Relaxed structures from a DFT study of a Si vacancy near the interface of SiO2 on Si(001) under 1.5% biaxial compression

They can include metastable forms and reference structures, such as a clean host or a free molecule. Learned potentials proposed many of the starting structures, and made any amorphous part.

A periodic cell (H12O138Si265, charge -1, net moment 1 μB), relaxed in HSE06:
415
Lattice="10.7253 10.7253 0 -10.7253 10.7253 0 0.5164 0.1638 30.357" pbc="T T T"
O -7.941 8.055 0.16
O 2.783 8.057 0.158
O -2.531 2.659 0.259
O -2.525 13.38 0.259
Si 1.635 6.978 0.625
Si -6.831 9.17 0.639
Si 3.9 9.17 0.629
Si -6.356 14.763 0.629
Si 4.364 14.765 0.618
Si 1.637 17.697 0.621
Si 1.269 1.285 0.73
Si 1.274 12.008 0.727
Si -1.421 3.721 0.844
Si -3.383 7.246 0.809
Si -1.711 8.956 0.785
Si -3.572 12.235 0.803
Si 7.146 12.239 0.797
Si -1.414 14.444 0.838
Si -3.383 17.97 0.812
Si -1.717 19.683 0.791
Si 2.79 5.308 1.868
Si 2.793 16.035 1.867
Si -2.517 5.424 2.02
Si -5.228 8.075 1.99
Si 0.102 8.075 2.013
Si 5.497 8.077 1.988
Si -7.935 10.753 1.989
Si 2.799 10.754 1.984
Si -2.512 16.147 2.017
Si 0.102 18.797 2.005
Si -5.126 13.437 2.087
Si 5.592 13.438 2.078
Si 0.043 2.573 2.215
Si -2.532 10.667 2.156
Si 8.183 10.671 2.153
Si 0.051 13.3 2.212
Si 4.159 6.642 3.302
Si 4.159 17.363 3.305
Si 1.479 4.016 3.363
Si -3.845 4.081 3.441
Si -1.145 6.679 3.431
Si -9.279 9.416 3.385
Si 1.453 9.421 3.384
Si -6.561 12.079 3.368
Si 4.167 12.081 3.368
Si 1.485 14.743 3.363
Si -3.837 14.81 3.445
Si -1.142 17.405 3.428
Si -3.983 9.407 3.466
Si 6.738 9.41 3.466
Si -1.224 11.968 3.576
Si 9.49 11.966 3.576
Si 2.817 8.018 4.692
Si 2.813 18.739 4.69
Si -2.563 2.684 4.826
Si 0.172 5.337 4.798
Si -5.25 5.364 4.782
Si -2.565 8.027 4.758
Si -5.278 10.756 4.824
Si 5.449 10.76 4.828
Si -7.909 13.408 4.753
Si -2.552 13.411 4.826
Si 2.824 13.412 4.754
Si -5.245 16.101 4.777
Si 0.178 16.065 4.795
Si -2.562 18.757 4.752
Si 0.164 10.671 4.878
Si 0.152 21.391 4.874
Si 1.506 6.703 6.135
Si -6.614 9.355 6.128
Si 4.117 9.36 6.133
Si -6.573 14.745 6.142
Si 1.507 17.428 6.142
Si -1.187 4 6.167
Si -3.9 6.695 6.152
Si -1.228 9.338 6.18
Si -9.242 12.065 6.161
Si -3.911 12.083 6.181
Si 1.499 12.072 6.167
Si 6.812 12.083 6.193
Si -1.176 14.73 6.168
Si 4.155 14.736 6.162
Si -3.893 17.433 6.152
Si -1.234 20.063 6.187
Si 0.133 2.656 7.548
Si -2.553 5.337 7.515
Si 2.826 5.364 7.528
Si -5.254 8.037 7.514
Si 0.136 8.006 7.524
Si 5.482 8.051 7.521
Si -7.932 10.697 7.522
Si -2.558 10.719 7.53
Si 2.808 10.708 7.533
Si 8.164 10.719 7.544
Si -5.244 13.418 7.537
Si 0.15 13.391 7.548
Si -2.542 16.073 7.51
Si 2.829 16.092 7.539
Si 0.13 18.729 7.529
Si 5.48 13.403 7.568
Si 1.481 4.005 8.887
Si -1.203 6.662 8.885
Si 4.162 6.704 8.914
Si -3.916 9.377 8.884
Si 1.457 9.371 8.894
Si 6.81 9.388 8.914
Si 4.151 12.033 8.921
Si 9.507 12.049 8.934
Si -6.591 12.056 8.867
Si -1.209 12.053 8.912
Si -3.879 14.745 8.897
Si 1.492 14.738 8.906
Si 6.845 14.736 8.923
Si -1.203 17.391 8.901
Si 4.156 17.434 8.936
Si 1.447 20.089 8.904
Si -2.561 8.014 10.221
Si -5.268 10.727 10.236
Si -2.57 18.735 10.243
Si 0.133 5.322 10.259
Si 2.804 8.052 10.279
Si 0.128 10.704 10.28
Si 5.471 10.706 10.324
Si -7.905 13.392 10.258
Si -2.553 13.399 10.285
Si 2.835 13.401 10.282
Si 8.161 13.387 10.324
Si -5.209 16.08 10.274
Si 0.139 16.055 10.278
Si 5.521 16.089 10.296
Si 2.786 18.776 10.309
Si 0.123 21.419 10.297
Si 1.478 6.662 11.61
Si -1.248 9.343 11.603
Si 9.47 9.337 11.626
Si -9.229 12.044 11.634
Si 1.496 12.047 11.628
Si -3.946 12.058 11.61
Si -6.558 14.735 11.623
Si -1.188 4.005 11.67
Si -3.856 6.704 11.663
Si 4.146 9.347 11.71
Si -6.606 9.444 11.654
Si 6.783 12.066 11.71
Si -1.198 14.732 11.664
Si 4.188 14.739 11.664
Si -3.88 17.416 11.663
Si 1.46 17.388 11.673
Si 0.076 7.962 12.944
Si -2.644 10.662 12.934
Si 0.175 2.648 13.002
Si 2.865 5.377 12.988
Si -5.23 8.094 12.954
Si 8.094 10.63 13.003
Si -5.257 13.391 13.031
Si 0.164 13.375 12.996
Si -2.55 16.072 13.049
Si 2.869 16.08 13.038
Si 0.034 18.683 13.005
Si -2.506 5.364 13.057
Si 5.463 7.945 13.079
Si -7.91 10.779 13.1
Si 2.821 10.751 13.056
Si 5.48 13.446 13.137
Si 1.436 9.29 14.237
Si -1.284 12.002 14.209
Si 9.482 11.997 14.247
Si 1.571 3.996 14.324
Si 1.404 20.036 14.275
Si 6.759 9.313 14.443
Si -3.955 9.386 14.413
Si -3.907 14.731 14.374
Si 1.534 14.703 14.375
Si 4.221 17.505 14.36
Si 4.273 6.502 14.51
Si -1.176 6.688 14.472
Si 4.126 12.094 14.524
Si -6.589 12.172 14.53
Si 6.881 14.816 14.485
Si -1.286 17.407 14.503
Si 0.014 10.578 15.524
Si 2.837 8.048 15.594
Si 10.721 10.564 15.609
Si 0.292 5.331 15.72
Si -2.523 13.35 15.667
Si 8.274 13.36 15.691
Si 0.191 16.042 15.715
Si 2.771 18.788 15.673
Si 3.206 3.208 15.849
Si -5.022 5.67 15.81
Si -2.584 8.058 15.788
Si 5.48 10.718 15.838
Si -5.243 10.761 15.842
Si 7.941 7.896 15.905
Si 2.986 13.63 15.922
O 1.042 11.623 16.253
O -9.662 11.493 16.439
Si 4.6 5.128 16.69
Si -0.709 3.614 16.896
Si -0.821 14.346 16.91
Si 1.888 6.498 17.015
Si 4.166 15.271 17.028
Si 1.748 17.193 17.031
Si -6.793 9.498 17.07
Si 3.907 9.487 17.064
Si 9.175 9.509 17.059
Si -1.43 9.59 17.053
Si -3.574 11.853 17.124
Si 7.137 11.859 17.075
O 2.451 2.715 17.277
Si 0.958 2.068 17.396
Si -3.892 7.013 17.437
Si 0.771 12.73 17.405
O 2.288 13.315 17.43
O 3.238 5.696 17.489
Si 6.49 6.807 17.49
O -2.476 10.729 17.604
O 8.197 10.72 17.583
O 2.97 16.254 17.572
H 2.941 10.437 17.677
O -5.397 14.758 17.712
H -7.7 10.413 17.809
H -1.122 4 18.255
O 4.941 14.694 18.334
H -1.255 14.752 18.254
O 1.161 7.042 18.367
O -0.809 8.825 18.36
O 6.623 12.669 18.394
O 1.055 17.817 18.358
O -0.871 19.617 18.413
O -4.033 12.666 18.468
Si -5.423 8.407 18.568
Si 5.21 8.392 18.631
O 0.245 11.961 18.727
O 0.492 1.495 18.842
Si -4.515 14.153 18.906
O -3.242 4.359 19.111
O -1.245 6.301 19.138
Si -0.179 7.526 19.101
Si 6.218 14.068 19.078
O -1.354 17.092 19.114
Si -0.272 18.292 19.126
Si -2.819 5.92 19.317
O -3.239 15.094 19.264
Si -2.929 16.701 19.348
O -4.795 9.681 19.418
O 5.816 9.679 19.487
O -6.028 7.406 19.735
O 4.538 7.438 19.803
O -5.399 14.047 20.245
Si -0.02 1.304 20.348
Si -0.008 11.982 20.315
O 0.241 7.983 20.592
O 9.099 11.862 20.614
O 5.758 13.803 20.588
O 0.187 18.724 20.616
O -1.578 11.931 20.742
O -6.18 11.591 20.774
O -3.097 6.243 20.901
Si -5.202 10.318 20.855
O 0.68 10.636 20.904
O -10.067 10.655 20.893
O 0.625 13.347 20.86
O -3.131 17.082 20.94
Si 5.48 10.267 20.955
O 4.483 11.534 20.976
O 0.387 2.628 21.146
O 2.977 2.892 21.3
Si -6.243 7.6 21.332
Si -6.228 13.131 21.268
O 3.185 13.763 21.252
Si 4.407 7.572 21.406
Si 4.614 13.073 21.45
Si 0.037 9.283 21.518
Si 0.029 20.036 21.539
O -3.858 10.801 21.59
O 6.852 10.771 21.616
O -5.97 9.157 21.689
O -1.566 9.494 21.674
O 2.98 17.887 21.71
O 1.387 4.938 21.825
O 2.899 7.178 21.817
O 4.766 9.097 21.82
O 9.164 9.529 21.772
Si -2.285 10.935 21.813
Si 8.423 10.964 21.792
Si 1.699 14.055 21.816
O 1.46 15.668 21.751
Si 1.571 3.32 21.966
O 5.39 6.593 22.228
O -5.246 6.693 22.215
Si -3.77 6.065 22.365
Si -3.816 16.804 22.373
Si 2.281 16.754 22.614
Si 2.206 6.022 22.69
O -5.566 13.269 22.743
O -3.846 4.517 22.841
O -3.796 15.232 22.78
O 0.715 9.069 22.953
O 5.12 13.222 22.983
O 0.758 19.819 22.953
O -2.043 11.461 23.317
O 8.65 11.62 23.252
O 1.45 13.439 23.286
O 3.354 5.16 23.43
O 3.424 15.915 23.394
O 1.402 2.786 23.476
O -3.001 6.873 23.544
O -3.127 17.609 23.603
Si -4.599 14.155 23.683
O 1.301 6.685 23.846
Si 6.124 14.184 23.81
O 1.373 17.421 23.76
H 1.884 13.823 24.051
H 1.908 3.176 24.192
Si 0.651 8.108 24.235
Si 0.662 18.8 24.19
O -3.611 13.183 24.497
O -0.855 18.45 24.528
O 7.151 13.256 24.63
O -0.858 7.831 24.668
Si -2.75 11.841 24.706
Si 8.008 11.892 24.7
O -5.444 14.935 24.826
Si 3.886 4.996 24.93
O 5.284 15.01 24.92
Si 3.859 15.752 24.929
Si -2.269 17.852 24.947
Si -2.26 7.132 24.955
O -3.705 10.622 25.211
O 7.073 10.643 25.178
O 1.415 8.823 25.44
O 1.347 19.467 25.468
O 4.063 6.43 25.628
O 2.702 14.822 25.589
O 3.973 17.182 25.647
O 2.748 4.092 25.653
O -2.071 5.723 25.744
O 9.221 12.11 25.743
O -1.571 12.12 25.771
O -2.091 16.453 25.76
O -3.029 8.159 25.94
O 7.798 8.214 25.951
O 5.301 8.748 26.05
O -5.496 8.764 26.082
Si -4.011 9.403 26.231
Si 6.768 9.429 26.209
H -7.883 10.561 26.359
H 2.905 10.594 26.422
O 0.745 2.624 26.507
O 0.73 13.332 26.456
Si 4.442 7.546 26.731
Si -6.342 7.551 26.758
Si -8.657 9.382 26.756
Si 2.123 9.403 26.762
Si -0.761 2.181 26.923
Si -0.769 12.901 26.92
Si 2.003 14.209 26.907
Si 2.025 3.484 26.958
O -1.573 3.547 27.246
Si -1.89 5.135 27.24
O 3.104 8.226 27.324
O -1.553 14.279 27.258
Si -1.888 15.864 27.252
O 3.053 18.958 27.366
O -3.865 9.989 27.741
O 6.871 10.027 27.718
O -7.648 13.24 27.697
O 3.068 13.259 27.654
O -5.523 14.827 27.73
O 5.202 14.827 27.728
O 1.647 4.702 27.937
O -5.49 6.769 27.897
O 5.27 6.774 27.894
O 1.008 9.797 27.864
O 1.618 15.421 27.893
O 0.965 20.537 27.852
O -0.672 5.941 27.967
O -0.678 16.682 27.975
O -3.248 5.375 28.069
O -5.363 12.135 28.056
O 5.333 12.136 28.057
O -3.24 16.079 28.095
O -0.625 11.881 28.172
O 10.071 11.894 28.184
Si -6.195 13.481 28.346
Si 4.51 13.489 28.333
Si -4.806 16.118 28.425
Si 5.913 16.121 28.416
Si -4.626 10.912 28.828
Si 6.094 10.922 28.816
Si 0.572 5.445 28.88
Si 0.083 10.613 28.901
Si 10.786 10.626 28.904
Si 0.572 16.165 28.868
O 1.342 6.635 29.644
O -0.986 9.59 29.564
O 9.723 9.602 29.573
O -5.698 10.009 29.636
O 5.038 9.996 29.622
O 1.362 17.341 29.634
H -3.14 7.164 29.735
H -3.14 17.892 29.737
O 7.123 11.596 29.847
O -0.006 4.384 29.94
O -3.59 11.58 29.856
O -6.326 13.76 29.933
O 4.368 13.775 29.919
O -0.001 15.103 29.93
O -5.025 16.002 30.033
O 5.708 15.998 30.026
H 2.347 2.441 30.172
O -9.788 11.128 30.158
O 0.939 11.116 30.168
H 2.335 13.158 30.153

A periodic cell (H12O138Si265, charge -2), relaxed in HSE06:
415
Lattice="10.7253 10.7253 0 -10.7253 10.7253 0 0.5164 0.1638 30.357" pbc="T T T"
O -7.943 8.055 0.159
O 2.781 8.056 0.156
O -2.532 2.657 0.259
O -2.529 13.38 0.258
Si 1.634 6.977 0.628
Si -6.832 9.17 0.64
Si 3.899 9.168 0.63
Si -6.354 14.764 0.63
Si 4.363 14.765 0.622
Si 1.636 17.697 0.623
Si 1.271 1.284 0.732
Si 1.273 12.007 0.729
Si -1.424 3.72 0.846
Si -3.383 7.247 0.814
Si -1.71 8.957 0.788
Si -3.574 12.235 0.805
Si 7.144 12.238 0.8
Si -1.417 14.444 0.839
Si -3.383 17.97 0.813
Si -1.716 19.684 0.793
Si 2.79 5.306 1.869
Si 2.791 16.034 1.869
Si -2.519 5.422 2.024
Si -5.23 8.075 1.993
Si 0.102 8.074 2.017
Si 5.496 8.075 1.989
Si -7.936 10.751 1.992
Si 2.798 10.752 1.985
Si -2.513 16.147 2.019
Si 0.101 18.797 2.008
Si -5.127 13.437 2.089
Si 5.591 13.437 2.082
Si 0.041 2.57 2.216
Si -2.534 10.668 2.159
Si 8.181 10.67 2.156
Si 0.048 13.298 2.213
Si 4.158 6.641 3.305
Si 4.156 17.364 3.309
Si 1.478 4.014 3.365
Si -3.848 4.081 3.448
Si -1.147 6.678 3.435
Si -9.281 9.415 3.389
Si 1.452 9.421 3.389
Si -6.563 12.079 3.372
Si 4.165 12.079 3.372
Si 1.482 14.742 3.365
Si -3.838 14.81 3.448
Si -1.144 17.405 3.432
Si -3.985 9.408 3.469
Si 6.737 9.408 3.469
Si -1.227 11.968 3.58
Si 9.488 11.965 3.58
Si 2.817 8.017 4.696
Si 2.81 18.739 4.697
Si -2.564 2.682 4.832
Si 0.171 5.336 4.801
Si -5.255 5.365 4.787
Si -2.567 8.028 4.761
Si -5.279 10.758 4.829
Si 5.447 10.758 4.832
Si -7.91 13.409 4.757
Si -2.555 13.412 4.831
Si 2.82 13.411 4.757
Si -5.246 16.1 4.782
Si 0.174 16.064 4.8
Si -2.565 18.756 4.757
Si 0.161 10.672 4.882
Si 0.149 21.391 4.88
Si 1.505 6.701 6.14
Si -6.616 9.358 6.133
Si 4.116 9.359 6.139
Si -6.574 14.745 6.149
Si 1.502 17.427 6.147
Si -1.186 3.998 6.172
Si -3.904 6.698 6.155
Si -1.231 9.34 6.184
Si -9.243 12.065 6.167
Si -3.914 12.086 6.187
Si 1.495 12.074 6.171
Si 6.81 12.079 6.199
Si -1.18 14.732 6.175
Si 4.148 14.736 6.167
Si -3.895 17.432 6.159
Si -1.237 20.061 6.192
Si -2.556 5.338 7.515
Si 2.825 5.364 7.536
Si -5.256 8.042 7.521
Si 0.134 8.006 7.526
Si 5.479 8.048 7.53
Si -7.932 10.701 7.531
Si -2.56 10.722 7.537
Si 2.806 10.708 7.535
Si -5.245 13.42 7.548
Si -2.547 16.072 7.521
Si 2.82 16.09 7.548
Si 0.124 18.726 7.537
Si 0.135 2.657 7.556
Si 8.16 10.712 7.554
Si 0.146 13.392 7.555
Si 5.476 13.402 7.569
Si 1.485 4.003 8.899
Si -1.208 6.662 8.884
Si 4.164 6.7 8.925
Si -3.924 9.387 8.893
Si 1.455 9.372 8.897
Si 6.809 9.379 8.929
Si 4.148 12.034 8.923
Si 9.506 12.047 8.937
Si -6.593 12.061 8.88
Si -1.215 12.058 8.92
Si -3.882 14.746 8.913
Si 1.476 14.743 8.92
Si 6.841 14.736 8.922
Si -1.21 17.391 8.914
Si 4.153 17.434 8.937
Si 1.445 20.089 8.905
Si -2.565 8.016 10.219
Si 0.129 5.325 10.258
Si 2.801 8.053 10.282
Si -5.264 10.744 10.256
Si 0.126 10.705 10.281
Si 5.465 10.705 10.329
Si -7.893 13.402 10.28
Si -2.555 13.399 10.301
Si 2.83 13.403 10.281
Si 8.157 13.387 10.322
Si 0.114 16.048 10.303
Si -5.212 16.081 10.295
Si 5.518 16.089 10.297
Si -2.582 18.719 10.268
Si 2.783 18.774 10.31
Si 0.121 21.417 10.301
Si 1.474 6.661 11.61
Si -1.255 9.345 11.6
Si 9.469 9.332 11.63
Si -9.227 12.041 11.633
Si -3.96 12.086 11.642
Si 1.492 12.053 11.629
Si -1.191 4.004 11.665
Si -3.857 6.705 11.662
Si 4.143 9.346 11.718
Si -6.61 9.444 11.652
Si 6.781 12.065 11.71
Si -6.538 14.729 11.662
Si -1.24 14.749 11.706
Si 4.184 14.739 11.665
Si -3.875 17.389 11.705
Si 1.454 17.388 11.672
Si 0.068 7.964 12.936
Si -2.643 10.668 12.929
Si 0.174 2.648 12.995
Si 2.864 5.391 12.992
Si -5.231 8.096 12.951
Si 8.093 10.63 13.003
Si 0.152 13.377 12.99
Si 2.863 16.08 13.039
Si 0.026 18.674 13.01
Si -2.505 5.364 13.054
Si 5.454 7.94 13.088
Si -7.906 10.779 13.101
Si 2.813 10.754 13.054
Si 5.477 13.444 13.137
Si -5.193 13.453 13.104
Si -2.636 15.998 13.146
Si 1.402 9.314 14.232
Si -1.303 12.022 14.213
Si 9.484 11.998 14.243
Si 1.574 3.993 14.311
Si 1.403 20.033 14.27
Si 6.758 9.313 14.441
Si -3.955 9.391 14.407
Si 1.523 14.704 14.371
Si 4.219 17.506 14.355
Si 4.216 6.561 14.538
Si -1.173 6.685 14.469
Si 4.122 12.092 14.525
Si -6.576 12.176 14.51
Si 6.882 14.814 14.48
Si -1.301 17.386 14.489
Si -4.104 14.889 14.639
Si -0.008 10.601 15.508
Si 2.79 8.099 15.598
Si 10.727 10.567 15.607
Si -2.565 13.378 15.614
Si 0.307 5.334 15.71
Si 8.279 13.362 15.687
Si 0.178 16.037 15.719
Si 2.769 18.787 15.67
Si 3.222 3.21 15.826
Si -5.023 5.668 15.804
Si -2.583 8.059 15.778
Si 5.48 10.717 15.838
Si -5.237 10.771 15.837
Si 7.955 7.902 15.896
Si 2.977 13.632 15.915
O 1.041 11.615 16.255
O -9.655 11.494 16.438
Si 4.674 5.115 16.558
Si -0.7 3.62 16.885
Si -0.85 14.325 16.885
Si 1.926 6.487 17.001
Si -1.427 9.592 17.041
Si 4.163 15.27 17.019
Si 1.745 17.187 17.023
Si -6.787 9.5 17.059
Si 3.899 9.502 17.072
Si 9.18 9.514 17.051
Si -3.55 11.868 17.103
Si 7.14 11.86 17.069
O 2.46 2.725 17.259
Si 0.972 2.078 17.383
O 3.288 5.69 17.408
Si -3.891 7.013 17.428
Si 0.758 12.734 17.391
O 2.276 13.323 17.423
Si 6.496 6.807 17.453
O -2.477 10.721 17.61
O 8.203 10.725 17.58
O 2.972 16.255 17.569
H 2.977 10.476 17.717
O -5.429 14.789 17.72
H -7.695 10.406 17.808
H -1.117 3.998 18.245
H -1.258 14.74 18.237
O -0.775 8.81 18.328
O 4.941 14.694 18.327
O 1.185 6.993 18.37
O -4.036 12.676 18.444
O 6.627 12.669 18.391
O 1.06 17.818 18.355
O -0.867 19.621 18.409
Si -5.423 8.404 18.558
Si 5.221 8.384 18.609
O 0.245 11.972 18.726
O 0.51 1.511 18.838
Si -4.527 14.165 18.875
O -3.24 4.361 19.106
O -1.24 6.3 19.13
Si -0.156 7.51 19.076
Si 6.22 14.07 19.068
O -1.351 17.09 19.106
Si -0.271 18.291 19.114
Si -2.815 5.922 19.305
O -3.246 15.098 19.251
Si -2.933 16.703 19.319
O -4.792 9.672 19.419
O 5.822 9.676 19.473
O -6.026 7.403 19.73
O 4.549 7.437 19.793
O -5.388 14.039 20.236
Si -0.012 1.308 20.336
Si -0.01 11.982 20.309
O 0.252 7.978 20.572
O 9.106 11.866 20.605
O 5.76 13.811 20.581
O 0.187 18.722 20.609
O -1.579 11.929 20.742
Si -5.202 10.313 20.849
O -6.181 11.585 20.772
O -3.093 6.243 20.894
Si 5.484 10.267 20.936
O 0.678 10.632 20.896
O -10.064 10.656 20.883
O 0.622 13.34 20.874
O -3.131 17.087 20.919
O 4.488 11.537 20.964
O 0.389 2.627 21.152
O 3.187 13.763 21.25
O 2.982 2.886 21.296
Si -6.24 7.597 21.325
Si -6.22 13.13 21.253
Si 4.417 7.575 21.392
Si 4.618 13.074 21.439
Si 0.035 9.274 21.496
Si 0.03 20.037 21.525
O -3.861 10.795 21.593
O 6.855 10.776 21.602
O -5.971 9.154 21.688
O -1.569 9.482 21.652
O 2.984 17.881 21.708
O 1.396 4.938 21.823
O 2.911 7.179 21.811
O 4.771 9.101 21.808
O 9.166 9.532 21.763
Si -2.285 10.924 21.804
Si 8.426 10.967 21.778
Si 1.702 14.049 21.819
O 1.459 15.662 21.758
Si 1.579 3.319 21.961
O 5.399 6.603 22.227
O -5.242 6.693 22.213
Si -3.765 6.067 22.356
Si -3.807 16.807 22.353
Si 2.283 16.752 22.612
Si 2.219 6.023 22.683
O -5.563 13.27 22.734
O -3.84 4.52 22.84
O -3.792 15.237 22.77
O 0.702 9.059 22.938
O 0.758 19.82 22.943
O 5.124 13.222 22.974
O 8.649 11.618 23.243
O -2.036 11.436 23.314
O 1.466 13.434 23.293
O 3.364 5.158 23.425
O 3.425 15.914 23.396
O 1.411 2.79 23.474
O -2.994 6.874 23.538
O -3.107 17.607 23.586
Si -4.593 14.156 23.666
O 1.317 6.686 23.843
Si 6.128 14.184 23.802
O 1.374 17.424 23.757
H 1.904 13.825 24.052
H 1.923 3.18 24.185
Si 0.656 8.105 24.224
Si 0.667 18.806 24.182
O -3.598 13.182 24.474
O -0.847 18.46 24.539
O 7.155 13.257 24.624
O -0.846 7.816 24.676
Si -2.745 11.838 24.695
Si 8.011 11.893 24.691
O -5.435 14.928 24.82
Si 3.898 4.995 24.924
O 5.286 15.004 24.917
Si 3.864 15.749 24.928
Si -2.265 17.853 24.936
Si -2.257 7.131 24.95
O -3.706 10.628 25.214
O 7.077 10.646 25.179
O 1.421 8.837 25.421
O 1.362 19.478 25.454
O 4.082 6.43 25.62
O 2.707 14.823 25.593
O 3.982 17.179 25.646
O 2.758 4.099 25.656
O -2.079 5.722 25.745
O 9.227 12.113 25.732
O -1.567 12.122 25.762
O -2.087 16.456 25.754
O -3.024 8.164 25.932
O 7.79 8.211 25.94
O -5.492 8.762 26.083
O 5.297 8.756 26.056
Si -4.008 9.406 26.229
Si 6.769 9.431 26.207
H -7.877 10.563 26.375
H 2.91 10.592 26.424
O 0.749 2.63 26.502
O 0.732 13.333 26.458
Si 4.443 7.546 26.727
Si -6.337 7.549 26.757
Si -8.654 9.38 26.754
Si 2.121 9.403 26.753
Si -0.757 2.182 26.914
Si -0.769 12.901 26.914
Si 2.005 14.21 26.91
Si 2.03 3.488 26.956
O -1.572 3.545 27.241
Si -1.89 5.133 27.238
Si -1.888 15.865 27.245
O 3.096 8.217 27.312
O -1.553 14.28 27.252
O 3.055 18.952 27.361
O -3.864 9.988 27.741
O 6.875 10.027 27.717
O -7.647 13.241 27.696
O 3.069 13.259 27.657
O -5.521 14.827 27.727
O 5.204 14.825 27.73
O 1 9.795 27.85
O 0.962 20.526 27.848
O 1.648 4.702 27.938
O -5.486 6.767 27.897
O 5.268 6.775 27.894
O 1.618 15.42 27.895
O -0.671 5.939 27.962
O -0.677 16.681 27.972
O -3.246 5.371 28.072
O -5.363 12.134 28.056
O 5.333 12.132 28.056
O -3.24 16.081 28.087
O -0.629 11.879 28.166
O 10.077 11.891 28.173
Si -6.194 13.481 28.344
Si 4.512 13.487 28.335
Si -4.806 16.118 28.423
Si 5.915 16.119 28.419
Si -4.627 10.911 28.829
Si 6.094 10.919 28.816
Si 0.57 5.443 28.881
Si 0.084 10.612 28.895
Si 10.789 10.625 28.899
Si 0.571 16.165 28.87
O 1.339 6.634 29.645
O -0.982 9.591 29.565
O 9.725 9.607 29.575
O -5.699 10.008 29.636
O 5.038 9.992 29.62
O 1.359 17.341 29.634
H -3.14 7.164 29.739
H -3.139 17.893 29.738
O 7.121 11.596 29.848
O -0.012 4.384 29.938
O -3.591 11.58 29.856
O -6.324 13.761 29.93
O 4.373 13.773 29.92
O -0.005 15.102 29.929
O -5.024 16.001 30.03
O 5.708 15.997 30.028
O -9.778 11.132 30.145
H 2.352 2.446 30.181
O 0.95 11.119 30.153
H 2.339 13.164 30.164
